Relaxed surfaces of ZnBeS2 (Pmc21)

Miller indices refer to the conventional cell with roughly a = 3.6 Å, b = 6.3 Å, c = 6.0 Å. A slab's termination, or an adsorbate's site, needn't be the most stable one. Unless it was free, the lattice is the bulk crystal's, which may come from another functional.

A (100) slab (6 Be, 12 S and 6 Zn atoms), relaxed in r2SCAN with the first 8 atoms held:
24
Lattice="5.9575 0 0 0 6.2984 0 0 0 22.9396" pbc="T T F"
S 3.844 0.917 10.57
Be 0.009 1.008 10.57
Be 2.988 5.29 10.57
S 0.865 5.382 10.57
S 0.645 1.995 12.37
Zn 2.967 2.07 12.37
Zn 5.946 4.228 12.37
S 3.624 4.303 12.37
S 3.881 0.927 6.842
S 0.902 5.371 6.842
Be 5.808 0.696 7.402
Be 2.829 5.602 7.402
Zn 3.015 2.036 8.67
Zn 0.036 4.263 8.67
S 0.665 2.001 8.789
S 3.644 4.297 8.789
S 3.832 0.919 14.205
Be 0.011 1.022 14.207
Be 2.99 5.277 14.207
S 0.854 5.379 14.205
Zn 2.743 2.356 15.595
Zn 5.722 3.942 15.595
S 0.599 1.911 16.003
S 3.578 4.387 16.003

A (110) slab (8 Be, 16 S and 8 Zn atoms), relaxed in r2SCAN:
32
Lattice="5.9575 0 0 0 7.2546 0 0 0 24.4615" pbc="T T F"
S 0.876 0.118 6.937
S 0.582 3.502 6.931
Zn 2.716 3.592 7.434
Be 2.748 0.016 7.551
S 3.865 1.692 7.923
Be 0.099 1.758 7.969
Zn 0.086 5.488 7.974
S 3.671 5.533 8.166
S 0.678 1.717 10.082
Zn 3.004 1.796 10.138
Be 3.01 5.49 10.228
S 0.893 5.574 10.199
S 3.882 7.171 11.14
Zn 0.038 3.666 11.169
S 3.665 3.732 11.241
Be 0.056 7.24 11.161
S 0.687 7.205 13.22
Zn 3.016 0.016 13.293
Be 3.035 3.697 13.3
S 0.903 3.766 13.322
Be 0.031 5.446 14.233
Zn 0.025 1.886 14.323
S 3.872 5.362 14.262
S 3.657 1.965 14.379
S 0.692 5.404 16.295
Be 3.077 1.924 16.492
S 0.886 1.99 16.539
Zn 3.064 5.449 16.488
Be 5.726 3.666 16.911
Zn 5.694 0.09 17.028
S 3.561 0.18 17.531
S 3.855 3.564 17.525

A (130) slab (12 Be, 24 S and 12 Zn atoms), relaxed in r2SCAN:
48
Lattice="5.9575 0 0 0 12.502 0 0 0 23.2374" pbc="T T F"
S 0.64 0.923 6.945
S 3.888 11.353 6.853
S 3.598 5.113 7.116
S 0.918 7.425 7.079
Zn 2.809 0.717 7.426
Zn 5.76 5.536 7.51
Be 5.764 11.67 7.469
Be 2.81 6.922 7.563
S 3.878 8.229 8.746
Zn 3.024 10.39 8.749
Be 0.076 8.281 8.785
S 0.679 10.341 8.804
Zn 0.034 2.049 8.857
Be 3.027 4.165 8.903
S 3.665 2.114 9.017
S 0.889 4.2 9.018
S 3.881 5.132 10.601
S 0.692 7.223 10.601
Be 0.053 5.157 10.71
Zn 3.023 7.281 10.71
Be 3.026 1.044 10.769
S 0.899 1.106 10.811
Zn 0.025 11.47 10.758
S 3.656 11.483 10.763
S 3.878 2.004 12.426
Be 0.047 2.065 12.468
S 0.677 4.128 12.475
Zn 3.004 4.141 12.48
Zn 0.044 8.331 12.528
Be 3.032 10.454 12.527
S 3.671 8.388 12.636
S 0.902 10.48 12.637
S 0.686 0.996 14.221
S 3.868 11.412 14.219
Be 0.048 11.446 14.334
Zn 3.012 1.061 14.38
S 3.658 5.271 14.434
Zn 0.045 5.221 14.489
Be 3.055 7.331 14.453
S 0.9 7.383 14.491
Be 5.789 8.689 15.674
Zn 2.781 10.076 15.727
Zn 5.788 2.393 15.811
Be 2.785 3.942 15.768
S 0.619 10.498 16.122
S 3.897 8.187 16.159
S 3.619 2.186 16.293
S 0.909 4.259 16.384

A (120) slab (10 Be, 20 S and 10 Zn atoms), relaxed in r2SCAN:
40
Lattice="5.9575 0 0 0 9.5659 0 0 0 25.1581" pbc="T T F"
S 0.612 6.724 6.949
S 3.874 4.661 7.246
Zn 2.77 6.583 7.454
Be 5.75 5.095 7.792
S 0.904 0.83 8.182
Zn 0.088 8.293 8.566
Be 2.777 0.518 8.756
S 3.679 8.241 8.76
S 0.668 4.015 9.333
Zn 3.009 4.074 9.289
Be 0.065 1.966 9.701
S 3.871 1.956 9.696
Be 3.019 7.518 10.692
S 0.895 7.623 10.69
Zn 0.025 5.509 11.022
S 3.654 5.513 11.068
S 0.686 1.312 11.682
Zn 3.011 1.381 11.798
S 3.882 8.82 12.099
Be 0.055 8.878 12.152
Be 3.034 4.834 13.007
S 0.904 4.892 13.059
Zn 0.032 2.766 13.36
S 3.664 2.835 13.476
S 0.675 8.2 14.09
Zn 3.003 8.204 14.136
S 3.874 6.09 14.469
Be 0.04 6.195 14.466
S 0.893 2.192 15.462
Be 3.044 2.181 15.457
S 3.647 0.132 15.825
Zn 0.03 0.073 15.869
Be 5.756 3.629 16.402
S 0.7 5.472 16.398
Zn 3.066 5.419 16.593
S 3.882 3.317 16.976
Be 2.771 8.618 17.366
Zn 5.749 7.13 17.704
S 0.896 9.052 17.912
S 3.591 6.989 18.21

A (100) slab (12 Be, 24 S and 12 Zn atoms), relaxed in r2SCAN:
48
Lattice="5.9575 0 0 0 12.5968 0 0 0 24.7395" pbc="T T F"
S 0.629 8.215 6.945
S 3.608 10.68 6.945
Zn 2.764 8.66 7.371
Zn 5.743 10.236 7.371
S 3.883 1.007 8.623
S 0.904 5.292 8.623
Be 0.105 7.216 8.702
S 3.876 7.163 8.707
S 0.898 11.733 8.707
Be 3.083 11.679 8.702
Be 5.761 0.781 9.221
Be 2.783 5.517 9.221
Zn 3.019 2.025 10.463
Zn 0.04 4.273 10.463
S 0.69 8.275 10.539
S 3.669 10.62 10.539
S 0.679 2.001 10.623
S 3.658 4.297 10.623
Zn 3.028 8.379 10.575
Zn 0.05 10.516 10.575
Be 0.049 7.305 12.325
Be 3.028 11.59 12.325
S 3.876 0.93 12.356
Be 0.049 1.007 12.414
Be 3.028 5.292 12.414
S 0.897 5.368 12.356
S 3.876 7.228 12.383
S 0.897 11.667 12.383
S 0.679 8.3 14.117
S 3.658 10.595 14.117
S 0.69 1.977 14.201
Zn 3.028 2.081 14.164
Zn 0.05 4.218 14.164
S 3.669 4.322 14.201
Zn 3.019 8.324 14.277
Zn 0.04 10.571 14.277
Be 5.761 7.079 15.518
Be 2.783 11.816 15.518
Be 0.105 0.918 16.037
S 3.876 0.864 16.033
S 0.898 5.434 16.033
Be 3.083 5.381 16.037
S 3.883 7.305 16.117
S 0.904 11.59 16.117
Zn 2.764 2.361 17.369
Zn 5.743 3.937 17.369
S 0.629 1.917 17.795
S 3.608 4.382 17.795
